Relaxed structures from a DFT study of these cases:
- Ge on Ga's site with added H near the interface of amorphous HfO2 on amorphous InGa3Zn2O8
- Ge on Ga's site near the interface of amorphous HfO2 on amorphous InGa3Zn2O8

They can include metastable forms and reference structures, such as a clean host or a free molecule. Learned potentials proposed many of the starting structures, and made any amorphous part.

A periodic cell (Ga29GeHf40In10O160Zn20, net moment 1 μB), relaxed in r2SCAN:
260
Lattice="11 0 0 0 11 0 0 0 25.96" pbc="T T T"
Ga 0.861 4.853 0.202
O 0.592 1.316 0.346
Ga 1.816 9.335 0.548
O 4.29 10.977 0.644
O 4.504 5.737 0.711
O 0.608 7.972 0.77
O 10.259 5.825 0.948
O 3.463 8.455 0.908
Zn 4.756 1.882 0.981
In 9.692 2.458 1.073
O 7.675 9.97 1.325
Zn 7.263 0.855 1.734
O 1.82 5.508 1.688
O 7.164 5.868 1.684
Zn 7.074 7.969 1.782
In 9.76 9.843 1.831
O 0.994 10.346 1.903
Ga 1.354 1.294 2.102
O 3.116 2.021 2.125
O 6.215 2.601 2.128
Zn 5.734 4.557 2.095
Ga 4.512 9.761 2.091
Ga 0.482 6.767 2.281
O 9.046 7.8 2.3
O 0.552 3.041 2.358
In 3.453 6.773 2.447
O 9.312 0.886 2.464
Ga 8.866 5.618 2.521
O 8.87 3.734 2.551
Zn 2.597 3.831 2.671
O 5.254 8.065 2.846
O 5.738 0.049 2.987
O 1.666 7.86 3.166
O 4.236 4.868 3.331
O 3.307 10.163 3.433
Zn 7.563 2.827 3.63
O 10.535 5.8 3.567
Zn 3.981 1 3.658
Ga 1.467 9.678 3.707
Ga 0.126 4.067 3.88
O 1.147 0.764 4.026
O 10.28 9.658 3.983
O 8.071 6.122 4.233
In 10.053 0.799 4.512
O 1.863 4.338 4.51
In 9.037 7.972 4.479
Ga 6.695 10.636 4.485
Ga 5.461 7.806 4.713
O 7.073 8.875 4.737
O 3.515 6.916 4.767
O 7.972 0.974 4.922
O 10.217 2.953 5.029
O 6.556 3.621 5.023
Ga 3.485 5.042 5.085
O 3.596 2.081 5.163
Ga 7.235 5.214 5.557
O 1.628 9.366 5.565
O 5.822 6.352 5.796
O 5.793 0.292 5.959
In 1.861 1.265 5.997
Zn 5.147 2.672 5.973
Ga 2.756 8.035 6.018
O 4.55 8.691 6.292
O 9.754 7.889 6.44
O 10.811 0.317 6.552
Zn 0.025 9.312 6.654
Ga 7.48 1.109 6.784
Ga 10.371 3.371 6.822
O 3.532 4.753 6.929
O 8.225 5.1 7.126
O 10.86 5.131 7.088
Ga 4.692 10.366 7.087
O 1.035 2.681 7.317
O 3.004 0.068 7.373
O 9.045 2.221 7.511
O 6.276 2.35 7.48
Zn 1.695 5.339 7.47
Ga 9.53 6.4 7.458
Zn 5.535 7.258 7.455
O 1.997 7.35 7.544
O 8.283 10.696 7.774
Ga 9.906 0.57 8.225
O 7.244 7.601 8.321
In 7.671 3.631 8.649
O 5.709 10.315 8.595
O 0.311 9.808 8.663
Ga 4.191 4.722 8.79
Ga 7.384 9.376 8.819
Ga 2.121 10.388 8.854
Zn 1.734 2.662 9.03
O 4.464 6.741 8.972
Zn 5.426 1.556 9.109
O 3.762 2.901 9.124
O 6.013 4.747 9.27
O 9.989 6.875 9.266
Ga 2.691 7.369 9.316
O 2.372 5.427 9.521
O 3.314 9.17 9.522
O 9.521 4.011 9.672
O 7.119 2.077 9.902
O 1.896 0.805 9.964
Ga 10.643 8.66 10.02
O 9.896 0.971 10.071
In 6.399 6.649 10.13
O 8.87 9.26 10.165
Ge 9.663 5.563 10.421
O 1.239 7.777 10.56
O 6.399 8.858 10.553
Ga 4.765 9.852 10.566
O 4.774 0.666 10.675
O 1.294 3.174 10.848
Ga 8.265 1.277 10.962
In 3.36 2.064 11.141
Zn 0.475 0.399 11.151
O 8.124 5.817 11.24
Ga 1.937 4.934 11.314
O 10.939 5.301 11.624
O 3.583 4.085 11.724
Ga 7.833 9.273 11.707
O 0.038 9.594 11.839
O 5.359 6.535 11.923
In 10.551 3.034 12.075
O 7.561 0.045 12.208
O 4.41 9.301 12.307
O 8.568 2.42 12.376
Ga 1.129 8.074 12.447
Zn 7.852 4.318 12.55
Ga 4.889 4.95 12.582
O 2.038 6.327 12.756
O 3.054 1.124 12.948
O 0.215 1.192 12.948
Zn 5.686 8.059 13.102
O 7.642 8.242 13.15
O 6.173 3.844 13.28
O 10.599 7.461 13.412
O 1.088 3.711 13.499
Zn 3.439 10.287 13.537
Zn 10.355 10.422 13.461
O 9.436 4.452 13.73
Hf 0.16 5.566 13.864
O 2.118 8.656 14.001
Hf 7.34 0.947 14.13
Hf 1.831 2.006 14.207
O 4.225 5.286 14.33
Zn 8.995 7.73 14.443
Hf 3.143 6.951 14.642
O 8.81 10.77 14.659
O 4.934 7.927 14.896
O 5.672 1.906 15.012
O 0.217 10.442 15.17
O 6.163 10.518 15.206
O 8.55 2.215 15.291
Hf 5.281 3.856 15.272
O 1.599 5.763 15.3
O 2.995 10.902 15.357
O 3.153 2.923 15.513
O 10.035 5.944 15.65
O 7.035 4.968 15.722
Hf 8.911 4.206 15.799
O 0.701 1.84 15.88
Hf 9.941 0.824 16.09
O 8.05 7.988 16.06
Hf 1.558 9.427 16.154
Hf 4.687 0.587 16.314
Hf 6.177 8.746 16.347
O 2.714 7.671 16.564
O 10.984 8.091 16.806
O 10.953 4.012 16.961
Hf 0.632 6.167 17.048
Hf 1.868 2.977 17.211
O 5.258 3.996 17.265
O 4.705 9.759 17.412
O 9.898 10.394 17.543
O 5.489 7.193 17.58
O 6.031 1.147 17.727
O 8.414 4.271 17.74
Hf 9.082 8.48 17.791
O 3.503 1.752 17.86
O 9.569 1.842 17.868
Hf 6.761 5.545 17.892
O 2.083 10.125 17.889
O 2.147 4.843 17.99
O 7.314 9.562 18.024
Hf 3.665 8.055 18.409
O 1.057 1.788 18.679
O 8.195 6.808 18.669
Hf 5.272 2.763 18.903
Hf 10.083 3.634 18.87
O 10.741 5.741 18.873
O 1.688 7.533 19.021
Hf 10.169 0.458 19.246
Hf 2.693 0.468 19.357
Hf 6.568 10.997 19.366
O 6.141 4.666 19.571
O 3.857 6.392 19.632
O 10.11 8.392 19.572
O 6.981 2.069 19.858
Hf 1.796 5.631 19.915
O 4.67 0.925 20.019
O 3.472 9.42 19.995
O 8.875 4.497 20.244
O 0.823 10.726 20.192
O 8.473 10.803 20.157
O 0.745 3.922 20.314
Hf 9.45 6.462 20.439
O 9.884 2.088 20.469
O 4.138 3.425 20.457
Hf 0.899 8.732 20.544
O 6.22 9.791 21.015
O 2.369 1.581 21.153
Hf 4.734 5.309 21.219
Hf 7.617 3.305 21.313
O 0.397 6.752 21.273
O 8.073 7.676 21.32
Hf 0.575 2.326 21.534
O 2.667 5.599 21.742
Hf 4.408 9.046 21.857
Hf 8.182 9.611 21.857
O 5.314 7.186 21.993
O 10.319 9.45 21.966
Hf 4.194 2.011 22.054
O 6.623 4.901 22.061
O 2.312 8.427 22.081
O 9.129 5.682 22.436
O 6.212 2.148 22.504
O 4.209 10.956 22.518
O 4.225 3.982 22.923
O 8.683 2.837 22.964
Hf 7.262 6.672 22.954
O 0.465 3.498 23.13
Hf 1.645 6.762 23.085
O 0.446 0.945 23.223
O 7.278 8.691 23.52
O 8.726 10.76 23.513
Hf 10.721 10.159 23.785
Hf 9.636 4.407 23.909
O 3.166 1.708 24.031
O 0.347 8.195 23.964
O 4.288 8.912 24.002
Hf 7.093 2.193 24.407
O 3.118 6.368 24.392
O 0.323 5.789 24.509
O 5.81 5.972 24.466
Hf 3.918 10.845 24.556
O 6.065 0.296 24.65
Hf 1.256 2.198 24.664
O 8.526 6.473 24.707
Hf 4.139 4.49 24.821
O 1.905 10.267 24.936
O 8.048 3.879 25.133
Hf 7.515 9.988 25.168
O 5.418 2.997 25.395
Hf 10.203 7.356 25.405
Hf 4.656 7.459 25.362
O 10.677 3.5 25.526
O 2.328 3.828 25.482
O 9.631 9.404 25.531
Zn 7.197 5.456 25.803
O 8.19 1.229 25.864
O 6.309 8.394 25.947

A periodic cell (Ga29GeHf40In10O160Zn20, charge +1), relaxed in r2SCAN:
260
Lattice="11 0 0 0 11 0 0 0 25.96" pbc="T T T"
Ga 0.865 4.837 0.206
O 0.626 1.335 0.381
Ga 1.816 9.355 0.549
O 4.517 5.732 0.721
O 4.289 10.991 0.658
O 0.553 8.037 0.798
O 10.272 5.827 0.949
O 3.458 8.458 0.902
Zn 4.77 1.893 0.992
In 9.729 2.446 1.093
O 7.683 9.966 1.312
Zn 7.276 0.857 1.718
O 1.837 5.514 1.682
O 7.186 5.87 1.7
Zn 7.086 7.973 1.78
In 9.781 9.831 1.817
O 1.035 10.368 1.925
Ga 1.402 1.306 2.126
O 6.221 2.63 2.14
Zn 5.717 4.584 2.083
Ga 4.506 9.781 2.092
O 3.158 2.036 2.174
Ga 0.508 6.782 2.268
O 9.047 7.796 2.313
O 0.591 3.053 2.376
O 9.325 0.87 2.466
Ga 8.897 5.607 2.528
In 3.465 6.78 2.455
O 8.892 3.724 2.558
Zn 2.642 3.85 2.705
O 5.238 8.086 2.841
O 5.767 0.07 2.995
O 1.703 7.866 3.161
O 4.248 4.922 3.375
O 3.338 10.166 3.469
Zn 7.548 2.872 3.631
O 10.588 5.805 3.558
Zn 4.038 1.01 3.702
Ga 1.489 9.679 3.722
Ga 0.177 4.084 3.89
O 1.176 0.78 4.049
O 10.315 9.663 3.966
O 8.164 6.071 4.272
In 10.086 0.816 4.495
In 9.063 7.968 4.47
Ga 6.744 10.677 4.486
O 1.912 4.286 4.569
Ga 5.46 7.897 4.693
O 7.102 8.909 4.681
O 8.021 1.008 4.936
O 3.485 6.933 4.868
O 10.271 2.975 5.046
O 6.631 3.577 5.12
Ga 3.475 5.081 5.159
O 3.684 1.98 5.263
Ga 7.234 5.218 5.561
O 1.627 9.382 5.592
O 5.892 6.45 5.706
O 5.888 0.272 6.007
In 1.896 1.265 6.014
Zn 5.079 2.901 6.144
Ga 2.772 8.083 6.094
O 4.589 8.74 6.329
O 9.712 7.95 6.426
O 10.813 0.349 6.534
Zn 0.009 9.34 6.677
Ga 7.477 1.157 6.773
Ga 10.468 3.435 6.813
O 4.088 4.528 6.827
Ga 4.749 10.414 7.138
O 7.934 5.249 7.297
O 10.546 5.181 7.265
O 3.052 0.09 7.418
O 1.038 2.624 7.37
Zn 5.676 7.295 7.377
O 6.312 2.36 7.588
O 9.098 2.356 7.588
Ga 9.151 6.665 7.645
O 2.059 7.519 7.686
O 8.337 10.805 7.788
Ga 9.969 0.661 8.208
O 7.396 7.687 8.242
Zn 0.85 6.046 8.295
O 5.803 10.443 8.645
In 7.699 3.651 8.668
Ga 4.21 4.699 8.726
O 0.384 9.927 8.685
O 4.571 6.691 8.846
Ga 7.464 9.462 8.836
Ga 2.205 10.402 8.907
Zn 1.758 2.685 9.074
O 10.281 7.06 9.085
Zn 5.463 1.577 9.179
O 3.754 2.926 9.219
Ga 2.901 7.472 9.386
O 2.407 5.515 9.509
O 3.523 9.258 9.51
O 6.009 4.635 9.59
Ga 10.704 8.649 9.949
O 1.96 0.822 10.037
O 9.942 1.068 10.066
O 7.21 2.049 10.077
In 6.344 6.664 10.121
O 8.919 9.431 10.135
O 8.849 4.145 10.522
O 6.439 8.814 10.494
O 1.461 7.951 10.567
Ga 4.902 9.929 10.651
O 4.879 0.757 10.807
O 1.041 3.266 10.792
Ga 8.319 0.888 10.982
Zn 0.483 0.305 11.116
O 8.253 6.857 11.08
Ga 1.836 4.941 11.216
In 3.338 2.02 11.256
Ge 9.327 5.575 11.45
O 0.084 5.688 11.527
Zn 7.144 3.347 11.577
Ga 7.957 8.872 11.671
O 3.375 4.037 11.824
O 5.134 6.655 11.835
O 10.992 9.522 11.81
In 10.313 2.939 12.034
O 7.628 10.705 12.226
Ga 1.151 8.053 12.438
O 4.546 9.383 12.362
O 8.392 2.061 12.509
Ga 4.688 5.064 12.5
O 0.01 1.114 12.821
O 2.099 6.301 12.808
O 2.858 0.966 12.97
O 6.127 4.03 12.957
O 9.349 4.784 13.08
Zn 5.704 8.05 13.153
O 7.627 8.188 13.313
O 10.625 7.492 13.479
Zn 10.309 10.251 13.475
O 0.756 3.538 13.617
Zn 3.493 10.207 13.629
Hf 0.297 5.557 13.783
O 2.136 8.633 13.998
Hf 7.411 0.79 14.081
Hf 1.512 1.722 14.211
O 4.284 5.295 14.351
Zn 8.927 7.438 14.532
O 5.773 2.012 14.745
Hf 3.183 6.976 14.702
O 8.879 10.646 14.764
O 4.936 7.972 14.941
O 0.494 10.736 14.991
Hf 5.635 4 15.053
O 8.6 2.183 15.246
O 6.095 10.598 15.25
O 1.653 5.71 15.321
O 3.061 2.494 15.467
O 10.049 5.814 15.467
O 3.206 10.639 15.505
O 7.252 5.033 15.575
Hf 9.031 4.092 15.884
O 0.54 1.955 15.977
Hf 9.929 0.797 16.143
Hf 4.596 0.972 16.117
O 7.947 7.852 16.142
Hf 1.525 9.446 16.186
Hf 6.166 8.858 16.418
O 2.708 7.721 16.582
O 10.95 8.028 16.673
O 5.358 3.935 17.042
O 10.929 4.062 17.001
Hf 0.652 6.131 17.044
Hf 1.874 2.972 17.179
O 5.455 7.18 17.537
O 10.174 10.338 17.51
O 5.953 1.198 17.605
O 8.412 4.241 17.701
Hf 9.125 8.462 17.747
Hf 6.782 5.634 17.808
O 3.493 1.832 17.878
O 9.497 1.789 17.898
O 4.93 9.713 17.889
O 7.501 9.697 17.881
O 2.122 10.114 17.892
O 2.152 4.849 17.985
Hf 3.662 8.089 18.445
O 1.052 1.854 18.663
O 8.212 6.817 18.663
Hf 5.276 2.821 18.819
Hf 10.104 3.603 18.917
O 10.728 5.734 18.87
O 1.641 7.524 18.979
Hf 6.402 10.93 19.221
Hf 10.058 0.386 19.285
Hf 2.662 0.501 19.349
O 6.049 4.768 19.413
O 10.115 8.413 19.541
O 3.821 6.451 19.664
O 6.918 2.083 19.797
Hf 1.771 5.639 19.92
O 4.627 0.924 19.982
O 3.254 9.423 20.084
O 8.346 10.788 20.121
O 8.845 4.484 20.215
O 0.771 10.771 20.182
O 0.707 3.923 20.339
O 4.171 3.428 20.428
Hf 9.448 6.464 20.437
O 9.859 2.059 20.477
Hf 0.947 8.757 20.527
O 6.13 9.727 20.922
O 2.364 1.592 21.157
Hf 4.728 5.312 21.186
Hf 7.626 3.233 21.299
O 0.397 6.772 21.252
O 8.05 7.662 21.302
Hf 0.561 2.291 21.545
O 2.648 5.579 21.739
Hf 8.095 9.602 21.814
Hf 4.362 9.034 21.872
O 10.262 9.465 21.919
Hf 4.21 2.007 22.021
O 6.635 4.88 21.962
O 5.288 7.165 22.008
O 2.276 8.419 22.139
O 9.131 5.674 22.429
O 6.228 2.127 22.498
O 4.224 10.955 22.517
O 4.242 3.972 22.9
Hf 7.236 6.651 22.936
O 8.703 2.804 22.953
O 0.475 3.477 23.131
Hf 1.626 6.741 23.085
O 0.422 0.929 23.228
O 7.204 8.681 23.485
O 8.666 10.743 23.484
Hf 10.658 10.143 23.739
Hf 9.644 4.388 23.889
O 0.312 8.19 23.948
O 3.17 1.712 24.016
O 4.277 8.915 24.01
Hf 7.104 2.188 24.411
O 3.107 6.354 24.394
O 0.314 5.781 24.516
O 5.801 5.952 24.454
Hf 3.921 10.855 24.558
O 6.068 0.296 24.675
Hf 1.265 2.176 24.669
O 8.502 6.522 24.698
Hf 4.141 4.473 24.796
O 1.918 10.289 24.944
O 8.023 3.915 25.073
Hf 7.492 9.95 25.149
O 5.419 2.99 25.396
Hf 4.64 7.448 25.355
Hf 10.191 7.351 25.399
O 10.67 3.491 25.525
O 2.328 3.817 25.477
O 9.602 9.405 25.507
Zn 7.201 5.481 25.807
O 8.206 1.267 25.881
O 6.302 8.37 25.95

A periodic cell (Ga29GeHf40In10O160Zn20, charge +1), relaxed in r2SCAN:
260
Lattice="11 0 0 0 11 0 0 0 25.96" pbc="T T T"
O 6.295 8.395 0.012
Ga 0.874 4.86 0.18
O 0.649 1.343 0.385
Ga 1.82 9.371 0.559
O 4.528 5.75 0.726
O 4.303 10.985 0.666
O 0.522 8.082 0.834
O 10.283 5.851 0.949
O 3.455 8.46 0.913
Zn 4.778 1.889 0.976
In 9.762 2.427 1.103
O 7.714 9.959 1.327
Zn 7.3 0.847 1.733
O 1.841 5.506 1.673
O 7.198 5.865 1.71
Zn 7.092 7.973 1.795
In 9.796 9.799 1.86
Zn 5.718 4.577 2.046
O 1.046 10.368 1.96
Ga 1.421 1.285 2.141
O 6.228 2.617 2.13
Ga 4.515 9.767 2.1
O 3.172 2.02 2.181
Ga 0.525 6.778 2.27
O 0.604 3.018 2.41
O 9.039 7.782 2.373
O 9.352 0.854 2.498
O 8.924 3.728 2.55
Ga 8.918 5.619 2.526
In 3.486 6.755 2.458
Zn 2.636 3.836 2.694
O 5.246 8.07 2.865
O 5.8 0.045 3.008
O 1.735 7.849 3.163
O 4.262 4.875 3.361
O 3.361 10.165 3.489
Zn 7.547 2.915 3.591
O 10.616 5.797 3.566
Zn 4.09 1.01 3.696
Ga 1.528 9.651 3.752
Ga 0.184 4.069 3.905
O 10.322 9.621 4.038
O 1.19 0.741 4.09
O 8.207 6.024 4.303
In 10.105 0.796 4.533
In 9.082 7.919 4.542
Ga 6.765 10.617 4.497
O 1.923 4.265 4.577
Ga 5.468 7.837 4.717
O 7.116 8.848 4.719
O 3.519 6.864 4.865
O 8.059 0.899 5.007
O 10.263 2.976 5.07
O 6.658 3.527 5.122
Ga 3.52 5.004 5.157
O 3.733 1.973 5.261
Ga 7.264 5.162 5.574
O 1.634 9.27 5.613
O 5.93 6.395 5.731
O 5.887 0.19 6.019
In 1.954 1.247 6.011
Ga 2.782 7.974 6.114
Zn 5.129 2.847 6.189
O 4.596 8.645 6.365
O 9.749 7.853 6.539
O 10.859 0.331 6.598
Zn 0.004 9.312 6.663
Ga 7.47 1.029 6.81
Ga 10.496 3.378 6.842
O 4.118 4.473 6.841
Ga 4.759 10.323 7.154
O 1.154 2.696 7.304
O 7.978 5.171 7.304
O 10.557 5.12 7.416
Zn 5.708 7.212 7.415
O 3.047 10.979 7.38
O 6.381 2.291 7.599
O 9.177 2.309 7.654
Ga 9.166 6.569 7.73
O 2.082 7.324 7.691
O 8.354 10.722 7.86
Zn 1.096 5.705 8.222
Ga 9.97 0.608 8.257
O 7.431 7.603 8.315
In 7.759 3.592 8.697
O 0.371 9.772 8.669
O 5.814 10.372 8.659
Ga 4.277 4.582 8.764
Ga 2.201 10.226 8.846
O 4.601 6.585 8.866
Ga 7.473 9.383 8.931
Zn 1.887 2.499 8.993
Zn 5.533 1.5 9.226
O 3.866 2.775 9.152
O 10.142 6.852 9.443
Ga 2.919 7.326 9.414
O 3.541 9.114 9.463
O 6.059 4.56 9.607
O 2.465 5.367 9.59
O 2.035 0.633 9.961
O 9.96 0.983 10.109
O 7.273 2.02 10.091
Ga 10.724 8.686 10.064
In 6.341 6.588 10.18
O 8.94 9.302 10.231
O 1.422 7.844 10.516
O 8.868 4.326 10.555
O 6.432 8.776 10.557
Ga 4.862 9.837 10.658
O 1.31 2.938 10.773
O 4.945 0.656 10.868
Ga 8.324 0.835 11.047
Ge 9.654 5.989 11
Zn 0.595 0.385 11.166
In 3.359 1.897 11.237
O 8.117 6.788 11.282
Ga 1.957 4.648 11.359
Zn 7.244 3.447 11.539
O 0.081 5.016 11.493
O 3.63 3.923 11.721
O 5.072 6.637 11.843
Ga 7.94 8.739 11.8
In 10.269 3.024 11.925
O 0.127 9.557 11.893
O 4.354 9.261 12.33
O 7.699 10.602 12.273
Ga 1.167 7.945 12.375
O 8.314 2.037 12.512
Ga 4.757 5.032 12.544
O 10.419 7.049 12.599
O 10.931 1.224 12.792
O 2.13 6.245 12.765
O 2.727 0.861 12.924
O 6.275 4.108 12.963
Zn 5.597 8.033 13.17
O 1.291 3.657 13.327
O 7.514 8.122 13.482
Zn 10.325 10.402 13.465
Zn 3.39 10.157 13.618
O 9.71 4.16 13.69
Hf 0.277 5.437 13.743
Hf 7.354 0.806 14.092
Hf 1.476 1.858 14.117
O 1.913 8.497 14.058
O 4.331 5.217 14.395
O 5.636 2.012 14.72
Hf 3.136 6.882 14.705
Zn 8.369 6.865 14.657
O 8.887 10.688 14.743
Hf 5.828 4.011 15.012
O 4.848 7.941 14.965
O 0.527 10.9 15.072
O 6.066 10.601 15.243
O 8.355 2.153 15.335
O 1.624 5.628 15.322
O 7.452 5.114 15.374
O 10.079 5.971 15.413
O 2.896 2.314 15.529
O 3.256 10.488 15.498
O 0.157 2.36 15.649
Hf 9.257 4.012 15.755
Hf 4.552 0.93 16.13
Hf 9.869 0.874 16.106
Hf 1.5 9.479 16.163
O 7.79 7.699 16.332
Hf 6.097 8.874 16.44
O 2.604 7.654 16.588
O 10.913 8.118 16.687
O 5.519 4.041 16.99
Hf 1.785 3.036 17.137
O 10.963 4.205 17.055
Hf 0.692 6.257 17.05
O 10.111 10.415 17.494
O 5.929 1.258 17.584
O 8.453 4.386 17.599
O 5.38 7.245 17.579
Hf 6.862 5.745 17.779
Hf 9.097 8.518 17.761
O 7.463 9.754 17.847
O 9.464 1.894 17.867
O 3.49 1.963 17.908
O 4.877 9.803 17.854
O 2.128 10.115 17.882
O 2.188 4.869 17.997
Hf 3.621 8.135 18.433
O 1.003 1.782 18.471
Hf 5.292 2.922 18.758
O 8.207 6.907 18.769
Hf 10.013 3.711 18.886
O 10.729 5.825 18.881
O 1.615 7.564 18.972
Hf 6.403 0.006 19.209
Hf 10.062 0.47 19.239
Hf 2.676 0.542 19.311
O 6.043 4.884 19.373
O 10.111 8.494 19.539
O 3.788 6.529 19.693
O 6.912 2.158 19.769
Hf 1.759 5.669 19.912
O 4.631 0.956 19.978
O 3.242 9.478 20.079
O 8.351 10.849 20.104
O 8.803 4.568 20.217
O 0.765 10.845 20.168
O 0.703 3.93 20.273
O 9.844 2.134 20.447
O 4.227 3.473 20.416
Hf 9.453 6.531 20.457
Hf 0.94 8.821 20.523
O 6.137 9.776 20.906
O 2.358 1.67 21.092
Hf 4.737 5.363 21.155
Hf 7.618 3.275 21.299
O 0.402 6.828 21.262
O 8.072 7.725 21.345
Hf 0.546 2.333 21.526
O 2.637 5.589 21.734
Hf 8.09 9.667 21.809
Hf 4.367 9.072 21.856
O 10.273 9.51 21.925
Hf 4.217 2.038 21.984
O 6.635 4.925 21.958
O 5.298 7.208 22.01
O 2.287 8.457 22.13
O 6.234 2.154 22.494
O 9.131 5.707 22.451
O 4.223 10.988 22.51
O 8.711 2.824 22.942
O 4.247 3.994 22.885
Hf 7.234 6.696 22.944
O 0.476 3.503 23.121
Hf 1.639 6.779 23.07
O 0.435 0.955 23.217
O 7.188 8.734 23.488
O 8.669 10.786 23.491
Hf 10.662 10.175 23.743
Hf 9.653 4.402 23.881
O 3.172 1.734 24.008
O 0.332 8.224 23.957
O 4.28 8.944 24.007
Hf 7.114 2.207 24.41
O 3.111 6.376 24.394
O 0.318 5.807 24.507
O 5.801 5.979 24.459
Hf 3.933 10.882 24.554
O 6.077 0.324 24.687
Hf 1.275 2.191 24.663
O 8.49 6.591 24.718
Hf 4.149 4.492 24.773
O 1.932 10.313 24.961
O 8.02 3.95 25.05
Hf 7.501 9.965 25.156
O 5.424 3.01 25.395
Hf 10.201 7.377 25.391
Hf 4.638 7.474 25.352
O 10.676 3.505 25.529
O 2.335 3.837 25.461
O 9.603 9.425 25.501
Zn 7.211 5.512 25.806
O 8.215 1.295 25.899
